Relaxed crystal structures

RhAsPo (P213), relaxed in r2SCAN:
{"group": "P2_13", "cell": {"a": 6.325}, "sites": [["Rh", "4a", 0.0193, 0.0193, 0.0193], ["As", "4a", 0.623, 0.623, 0.623], ["Po", "4a", 0.3742, 0.3742, 0.3742]]}

SrAlAs (Pnma), relaxed in r2SCAN:
{"group": "Pnma", "cell": {"a": 7.442, "b": 4.726, "c": 8.944}, "sites": [["Sr", "4c", 0.1292, 0.25, 0.1639], ["Al", "4c", 0.4905, 0.25, 0.9235], ["As", "4c", 0.163, 0.25, 0.8201]]}
